Relaxed structures from a DFT study of interstitial O in amorphous In-Ga oxide (In:Ga = 1:2)

They can include metastable forms and reference structures, such as a clean host or a free molecule. Learned potentials proposed many of the starting structures, and made any amorphous part.

A periodic cell (Ga48In24O109, charge -2), relaxed in HSE06:
181
Lattice="12.9683 0 0 0 12.9683 0 0 0 12.9683" pbc="T T T"
O 8.42 1.892 0.007
O 6.567 12.576 0.014
O 11.022 10.174 0.111
O 6.858 4.824 0.208
In 8.645 5.988 0.282
O 3.617 11.187 0.439
In 10.307 3.046 0.507
O 10.355 7.17 0.482
In 3.72 5.778 0.702
Ga 4.408 2.434 0.769
O 12.172 4.956 0.785
Ga 1.216 11.681 0.819
O 9.383 12.096 0.787
Ga 4.886 12.43 0.751
O 5.368 8.881 0.902
Ga 8.028 0.338 0.99
O 1.085 9.868 1.037
Ga 0.843 4.177 1.117
Ga 12.544 1.158 1.183
O 12.408 12.28 1.199
Ga 7.279 9.204 1.321
O 1.746 0.301 1.466
Ga 7.089 3.74 1.613
Ga 11.705 6.566 1.564
O 6.052 2.215 1.664
O 8.969 4.193 1.71
O 7.71 7.293 1.714
Ga 10.962 11.178 1.714
O 3.017 7.472 1.829
O 10.849 1.635 1.864
O 0.463 2.629 2.052
O 3.302 2.445 2.234
O 2.005 5.073 2.201
O 6.588 10.911 2.223
O 4.805 5.164 2.342
Ga 4.36 8.557 2.432
O 4.619 12.899 2.525
O 0.06 7.314 2.562
O 8.762 9.407 2.585
Ga 2.906 0.723 2.779
Ga 0.462 9.29 2.771
O 7.926 0.443 2.877
O 11.673 9.766 2.923
O 10.433 6.296 3.02
Ga 1.79 6.781 3.134
Ga 8.904 7.664 3.166
O 6.986 4.257 3.386
O 10.313 11.867 3.352
O 3.961 10.069 3.474
O 1.204 10.967 3.505
In 8.276 11.22 3.53
In 3.468 4.066 3.594
Ga 6.053 5.903 3.6
Ga 5.382 11.234 3.624
In 10.163 0.984 3.674
In 6.049 1.307 3.676
O 5.384 7.661 3.685
In 9.012 4.625 3.783
Ga 0.242 2.576 3.903
O 1.671 8.472 4.01
O 12.387 0.979 4.17
O 7.944 6.483 4.337
O 9.835 2.912 4.442
O 2.406 0.456 4.527
O 12.341 4.049 4.561
O 4.356 2.419 4.732
O 2.4 5.673 4.654
Ga 11.231 6.578 4.696
Ga 2.388 10.055 4.701
O 6.599 10.219 4.79
O 1.782 3.067 4.93
O 10.023 8.007 4.927
In 10.947 10.032 4.882
In 0.565 12.4 4.872
O 5.532 12.589 4.878
O 5.009 5.187 5.011
O 7.041 2.221 5.262
O 12.898 6.489 5.324
O 9.085 10.696 5.411
Ga 0.843 4.786 5.5
In 5.412 8.669 5.53
O 9.596 0.523 5.653
O 10.129 5.473 5.753
Ga 2.962 1.667 5.863
In 5.593 3.481 6.048
O 3.488 9.329 6.011
Ga 8.77 6.901 6.133
O 12.487 9.182 6.063
In 10.867 3.482 6.166
Ga 3.627 5.983 6.205
O 1.529 11.09 6.181
O 11.908 11.77 6.283
Ga 8.239 1.503 6.412
O 7.47 8.251 6.463
Ga 7.73 10.085 6.475
Ga 0.511 7.703 6.624
Ga 10.921 0.243 6.87
O 4.868 7.176 6.879
In 5.386 12.239 6.925
O 11.876 1.837 6.994
O 1.997 6.571 7.035
O 3.773 4.329 7.114
O 4.356 1.097 7.207
O 0.266 4.142 7.184
O 7.719 5.781 7.225
O 1.708 1.193 7.304
O 9.114 2.862 7.288
O 5.977 10.245 7.322
O 7.351 0.225 7.425
Ga 0.064 10.542 7.356
Ga 3.013 9.706 7.734
Ga 0.418 2.382 8.049
O 6.135 3.249 8.013
O 9.704 7.713 7.968
O 1.267 9.056 8.047
O 3.565 11.463 7.962
O 12.55 6.885 8.128
In 6.536 7.263 8.129
O 8.698 10.518 8.09
In 8.011 4.172 8.442
Ga 2.323 12.743 8.433
O 10.016 0.021 8.474
In 1.268 5.388 8.627
Ga 4.627 4.485 8.74
Ga 9.981 9.386 8.749
O 11.79 9.726 8.715
Ga 8.235 12.207 8.735
Ga 10.828 6.542 8.79
O 0.752 11.766 8.87
O 10.045 4.913 8.989
O 4.038 8.957 9.122
In 5.114 1.475 9.158
O 6.128 11.948 9.247
O 5.833 5.757 9.34
Ga 5.547 10.133 9.313
O 1.325 3.397 9.468
Ga 0.049 8.36 9.473
O 12.509 1.507 9.61
O 3.156 5.428 9.617
O 6.799 8.734 9.61
O 3.24 0.469 9.914
Ga 10.874 0.71 9.952
O 4.498 3.198 10.047
O 1.225 7.032 10.238
O 11.521 7.188 10.429
In 3.393 7.367 10.384
O 9.782 2.142 10.49
O 7.646 3.851 10.475
Ga 10.329 3.976 10.531
O 6.562 1.153 10.633
O 9.595 9.265 10.602
Ga 0.074 11.464 10.59
O 8.356 12.127 10.62
O 12.168 4.196 10.708
O 11.338 12.149 10.884
Ga 0.111 2.564 11.029
O 0.203 9.615 10.994
In 2.837 3.765 11.081
Ga 7.848 8.578 11.118
Ga 6.522 12.245 11.113
Ga 7.966 2.198 11.206
O 5.419 10.59 11.228
In 6.256 5.357 11.321
O 7.853 6.806 11.457
Ga 2.601 0.509 11.655
In 12.897 5.87 11.675
O 1.73 2.116 11.824
O 4.553 6.497 11.895
O 2.944 8.793 11.905
In 9.596 11.145 11.938
O 1.327 12.108 11.878
In 11.089 8.459 12.043
O 9.811 4.531 12.153
O 1.606 4.856 12.469
Ga 1.208 8.904 12.452
Ga 4.386 9.786 12.543
O 12.078 2.082 12.566
O 7.915 9.652 12.594
O 4.092 0.882 12.738
O 4.155 3.9 12.745
O 12.948 7.586 12.813
